Relaxed surfaces of Pm2Cd3F12 (P-3)

Miller indices refer to the conventional cell with roughly a = 6.8 Å, c = 16.1 Å. A slab's termination, or an adsorbate's site, needn't be the most stable one. Unless it was free, the lattice is the bulk crystal's, which may come from another functional.

A (0001) slab (9 Cd, 36 F and 6 Pm atoms), relaxed in r2SCAN+rVV10:
51
Lattice="6.8179 0 0 -3.409 5.9045 0 0 0 30.5653" pbc="T T F"
F 2.631 0.491 7.821
F 5.077 2.032 7.821
F 2.519 3.381 7.821
F 0 0 8.385
F 0 3.936 8.819
Pm 4.526 0.127 9.058
Pm 1.256 1.921 9.058
Pm 4.445 3.856 9.058
F 3.409 1.968 9.938
F -0.876 1.778 10.143
F 2.308 4.257 10.143
F -1.431 5.775 10.143
F 4.427 0.039 11.502
F 1.229 2.05 11.502
F 4.57 3.815 11.502
Cd 2.275 0.025 12.325
Cd 5.659 1.958 12.325
Cd 2.293 3.922 12.325
F 0 0 12.969
F 0 3.936 13.01
F 3.409 1.968 13.1
F -1.108 1.962 14.576
F 2.264 3.963 14.576
F -1.155 5.883 14.576
Cd 0 3.936 15.249
Cd 0 0 15.283
Cd 3.409 1.968 15.316
F 4.564 0.021 15.989
F 1.145 1.941 15.989
F 4.517 3.942 15.989
F 0 3.936 17.466
F 0 0 17.596
F 3.409 1.968 17.555
Cd 1.116 1.983 18.24
Cd -2.25 3.947 18.24
Cd 1.134 5.879 18.24
F -1.161 2.09 19.063
F 2.18 3.854 19.063
F -1.018 5.865 19.063
F 4.84 0.13 20.423
F 1.101 1.648 20.423
F 4.285 4.127 20.423
F 0 3.936 20.627
Pm -1.036 2.048 21.507
Pm 2.153 3.983 21.507
Pm -1.117 5.778 21.507
F 3.409 1.968 21.747
F 0 0 22.18
F 0.89 2.524 22.745
F -1.668 3.872 22.745
F 0.778 5.413 22.745

A (10-10) slab (18 Cd, 72 F and 12 Pm atoms), relaxed in r2SCAN+rVV10:
102
Lattice="6.8179 0 0 0 16.0682 0 0 0 26.1888" pbc="T T F"
F 4.067 15.796 7.221
F 6.381 2.3 7.811
F 2.666 11.908 7.798
F 2.163 2.942 8.085
F 0.326 14.207 8.114
F 1.896 0.403 8.223
Pm 4.237 1.802 8.206
Pm 2.558 14.24 8.175
F 4.267 4.277 8.258
F 6.797 5.878 8.264
F 2.166 7.329 8.32
F 4.644 8.805 8.316
F 4.712 13.251 8.323
F 0.008 10.282 8.362
Cd 4.611 11.02 8.443
Cd 2.139 5.116 8.468
Cd 6.797 8.064 8.522
F 5.697 0.38 9.386
Pm 0.827 1.765 9.733
F 5.389 2.757 10.146
F 0.912 4.141 10.111
Cd 5.571 5.009 10.055
F 1.596 13.129 10.054
Pm 5.896 14.253 10.086
F 3.563 14.763 10.126
F 3.207 1.478 10.183
Cd 3.395 8.055 10.153
F 3.351 10.356 10.212
F 3.332 5.762 10.279
F 5.598 7.274 10.292
F 1.147 8.756 10.329
Cd 1.112 11.002 10.261
F 5.749 11.832 10.26
F 1.006 15.58 10.615
F 5.213 15.6 11.936
F 6.8 1.691 11.966
F 2.208 2.851 11.98
F 0.056 13.491 12.043
F 4.572 4.223 12.114
F 0.007 5.744 12.064
F 2.271 7.301 12.139
F 4.519 8.787 12.114
F 4.377 13.246 12.087
Pm 4.485 1.804 12.22
Cd 2.252 5.029 12.162
Cd 6.81 8.003 12.198
F 6.765 10.283 12.163
Cd 4.538 11.036 12.209
F 2.26 11.772 12.178
Pm 2.241 14.27 12.196
F 2.721 0.439 12.632
F 0.688 15.629 13.556
Pm 1.168 1.798 13.993
F 1.149 4.296 14.011
Cd 5.689 5.032 13.98
F 3.462 5.785 14.026
Cd 3.417 8.065 13.991
F 1.138 8.767 14.05
Cd 1.157 11.039 14.027
Pm 5.741 14.264 13.969
F 3.353 2.577 14.146
F 5.85 2.822 14.102
F 5.707 7.281 14.074
F 3.402 10.324 14.125
F 5.655 11.845 14.075
F 1.201 13.218 14.208
F 3.427 14.377 14.223
F 5.014 0.468 14.253
F 2.403 0.489 15.574
F 4.478 4.236 15.929
Cd 2.297 5.066 15.927
F 2.262 7.313 15.859
F 4.629 8.794 15.897
F 0.077 10.306 15.909
F 0.058 5.712 15.977
Cd 0.014 8.013 16.036
F 4.838 13.311 16.043
F 0.202 14.59 16.006
F 6.664 1.306 16.062
Pm 4.331 1.815 16.103
F 1.813 2.939 16.135
Cd 4.655 11.059 16.134
F 2.497 11.927 16.078
Pm 2.582 14.303 16.456
F 4.53 15.688 16.803
Cd 5.616 5.048 17.746
Cd 3.43 8.004 17.667
Cd 1.27 10.953 17.72
F 3.401 5.786 17.826
F 5.514 2.817 17.866
F 5.583 7.263 17.873
F 1.243 8.739 17.868
F 3.43 10.19 17.925
F 5.96 11.792 17.93
Pm 0.851 1.828 18.014
Pm 5.989 14.266 17.983
F 1.513 15.665 17.966
F 3.083 1.861 18.074
F 1.246 13.127 18.103
F 0.742 4.16 18.391
F 3.846 13.768 18.378
F 6.16 0.272 18.968

A (10-12) slab (27 Cd, 108 F and 18 Pm atoms), relaxed in r2SCAN+rVV10 with the first 75 atoms held:
153
Lattice="6.8179 0 0 0 19.9408 0 0 0 30.89" pbc="T T F"
F 0 8.316 12.041
Cd 2.253 1.759 12.115
Cd 3.409 5.283 12.255
F 1.176 11.678 12.321
Cd 4.541 8.842 12.453
F 5.526 18.679 12.498
F 0 2.375 12.56
F 1.111 5.874 12.692
Pm 5.71 12.691 12.72
F 2.332 9.47 12.944
F 3.409 12.793 12.889
F 2.671 15.418 12.914
F 0.738 13.974 13.218
F 0 16.598 13.243
F 1.077 19.922 13.188
F 2.298 3.577 13.44
Pm 4.516 16.701 13.412
F 3.409 7.076 13.572
F 4.701 10.713 13.634
Cd 5.686 0.609 13.679
F 2.233 17.714 13.811
Cd 0 4.167 13.877
Cd 1.156 7.692 14.018
F 3.409 1.134 14.091
F 4.56 4.698 14.292
F 5.107 14.433 14.253
Pm 2.324 11.443 14.418
F 5.613 8.313 14.518
F 0 11.817 14.614
Pm 1.216 15.588 14.927
F 4.536 18.687 14.869
F 5.671 2.396 15.047
F 0 5.983 15.212
F 0.941 9.507 15.276
F 2.449 13.676 15.283
Cd 2.288 19.364 15.293
Cd 3.409 2.977 15.445
F 3.409 16.19 15.386
F 3.409 9.705 15.505
Cd 4.53 6.532 15.597
F 4.369 12.219 15.607
F 5.877 16.388 15.614
F 0 19.912 15.678
F 1.147 3.558 15.843
F 2.282 7.209 16.021
Pm 5.602 10.307 15.963
F 0 14.078 16.276
F 1.205 17.582 16.372
Pm 4.494 14.452 16.472
F 2.258 1.257 16.598
F 1.711 11.462 16.637
F 3.409 4.82 16.799
Cd 5.662 18.203 16.872
Cd 0 1.787 17.013
F 4.585 8.182 17.079
Cd 1.132 5.346 17.211
F 2.117 15.182 17.256
F 3.409 18.82 17.318
F 4.52 2.377 17.45
Pm 2.301 9.194 17.478
F 0 9.297 17.647
F 5.741 5.973 17.702
F 6.08 11.921 17.672
F 4.486 16.426 17.946
F 4.147 10.478 17.976
F 3.409 13.102 18.001
F 5.707 0.081 18.198
Pm 1.107 13.204 18.17
F 0 3.579 18.33
F 1.292 7.216 18.392
Cd 2.277 17.053 18.437
Cd 3.409 0.671 18.635
F 5.642 14.217 18.569
Cd 4.565 4.196 18.775
F 0 17.579 18.849
F 1.626 2.392 7.71
F 3.106 5.783 8.023
F 4.2 9.357 8.188
F 6.054 19.103 8.176
F 5.259 13.049 8.333
F 3.224 19.906 8.294
Pm 1.039 0.412 8.735
Cd 2.092 4.104 8.939
F 5.59 1.462 9.119
Cd 3.24 7.629 9.132
Cd 4.355 11.189 9.288
F 1.513 18.112 9.386
F 6.771 4.68 9.459
F 1.061 8.22 9.55
Pm 5.546 14.883 9.669
F 3.324 15.068 9.652
F 2.213 11.809 9.848
Pm 4.596 19.308 9.986
F 5.622 17.187 10.102
F 1.167 2.313 10.221
F 2.243 5.946 10.444
Cd 5.738 2.97 10.627
F 3.363 9.445 10.619
F 3.496 3.552 10.736
Cd 0.041 6.476 10.734
F 4.379 12.958 10.696
F 0.033 13.266 10.66
F 0.841 15.676 10.692
F 6.765 19.791 10.708
F 2.433 0.015 10.791
F 4.676 7.104 10.888
Cd 1.173 9.981 10.896
F 5.787 10.712 11.099
Pm 2.191 13.818 11.223
F 3.391 17.624 11.468
F 4.548 1.177 11.648
Pm 1.086 17.963 11.594
F 5.635 4.802 11.934
F 5.101 15 11.857
F 1.183 1.153 18.956
F 1.717 10.895 19.033
F 2.27 4.777 19.242
Pm 5.732 7.932 19.296
F 3.427 8.271 19.422
Pm 4.627 12.078 19.667
F 1.031 15.183 19.791
Cd 5.645 15.914 19.994
F 2.142 18.791 20.002
F 4.385 5.94 20.099
F 3.322 2.402 20.154
F 0.053 6.104 20.182
F 5.977 10.219 20.198
F 6.785 12.629 20.23
F 2.439 12.937 20.194
Cd 6.777 19.419 20.156
Cd 1.08 2.984 20.263
F 3.455 16.45 20.271
F 4.575 0.008 20.446
F 5.65 3.642 20.669
F 1.196 8.709 20.788
Pm 2.221 6.587 20.904
F 4.605 14.086 21.042
F 3.494 10.827 21.238
Pm 1.271 11.012 21.221
F 5.757 17.675 21.34
F 0.046 1.275 21.431
F 5.305 7.783 21.504
Cd 2.463 14.707 21.602
F 1.228 4.493 21.771
Cd 3.578 18.266 21.758
Cd 4.726 1.85 21.951
Pm 5.779 5.542 22.155
F 3.594 5.989 22.596
F 1.559 12.846 22.557
F 0.764 6.792 22.714
F 2.618 16.538 22.702
F 3.712 0.171 22.867
F 5.192 3.562 23.18

A (01-11) slab (18 Cd, 72 F and 12 Pm atoms), relaxed in r2SCAN+rVV10 with the first 42 atoms held:
102
Lattice="6.8179 0 0 -3.409 17.1187 0 0 0 27.8969" pbc="T T F"
F 2.204 13.787 11.758
F 4.147 0.747 11.863
F 3.409 7.431 11.966
Cd -2.253 13.027 12
F 1.698 1.863 12.052
Cd -1.132 6.798 12.177
F 0 12.315 12.268
F 1.077 6.042 12.429
Pm -1.107 16.741 12.658
F 3.409 16.939 12.666
F 4.52 10.918 12.784
Cd 0 10.228 13.035
F 5.526 4.78 13.085
F 2.258 9.589 13.248
F 5.858 2.304 13.252
Pm 1.085 3.724 13.262
F 1.176 15.85 13.282
F 3.409 3.354 13.464
F -1.127 14.43 13.509
F 0 8.112 13.813
Cd 1.121 13.703 13.84
Cd 2.288 7.488 14.057
F 3.409 13.08 14.084
F 3.409 0.719 14.432
F 4.536 6.761 14.388
Pm 5.733 0.349 14.635
F 0.96 1.769 14.645
F 2.233 5.342 14.615
F 1.151 11.603 14.649
F -2.117 16.412 14.812
Cd 3.409 10.964 14.862
F -1.111 10.274 15.112
F 0 4.253 15.231
Pm 4.516 4.45 15.239
F 2.332 15.15 15.468
F 3.409 8.877 15.629
Cd -2.277 14.394 15.72
F 5.12 2.21 15.845
Cd -1.156 8.165 15.897
F 0 13.761 15.931
F 2.671 3.326 16.034
F 1.205 7.405 16.139
F -1.649 13.575 7.606
Cd -1.806 11.693 8.539
F 0.342 11.039 8.66
F 3.581 15.914 8.759
F 1.563 4.521 8.892
F 0.662 16.706 8.905
F 4.854 9.631 9.029
Pm -1.066 15.277 9.124
F 1.248 14.26 9.197
F 3.562 2.43 9.552
F 2.304 8.265 9.607
Cd 0.153 8.987 9.572
Pm 1.356 2.48 9.824
F -1.044 13.106 10.084
F 1.811 0.2 10.209
F 6.122 1.398 10.194
F 0.044 6.927 10.163
F 3.456 11.71 10.234
Cd 1.215 12.416 10.31
Cd 2.222 6.12 10.371
Pm 2.184 16.184 10.586
F 4.449 5.353 10.696
F 1.246 10.298 11.048
F -0.041 3.76 11.113
Cd 3.447 9.536 11.134
F -2.477 15.088 11.102
F 0.036 15.38 11.14
F 2.414 4.034 11.283
Pm 4.609 3.097 11.458
F -1.157 8.975 11.488
Pm 2.209 0.976 16.439
F -2.252 12.216 16.409
F 4.403 0.039 16.614
F 0.041 0.313 16.784
F 3.373 5.811 16.757
F -0.932 6.103 16.795
F 2.163 10.893 16.849
Cd -0.038 11.655 16.763
F -1.04 15.839 17.201
Pm 1.225 5.008 17.311
Cd 1.187 15.071 17.526
Cd 2.194 8.776 17.587
F 0.696 2.675 17.703
F 5.007 3.873 17.688
F -0.047 9.481 17.663
F 3.365 14.264 17.734
F 4.453 8.085 17.813
Pm 5.462 1.593 18.073
F 3.256 1.643 18.345
Cd 3.256 12.205 18.325
F 1.105 12.927 18.29
F 2.161 6.931 18.7
Pm 4.475 5.915 18.773
F -1.445 11.561 18.868
F 2.747 4.485 18.992
F 1.846 16.671 19.005
F -0.172 5.277 19.138
F 3.067 10.152 19.237
Cd -1.602 9.499 19.358
F 5.058 7.617 20.291
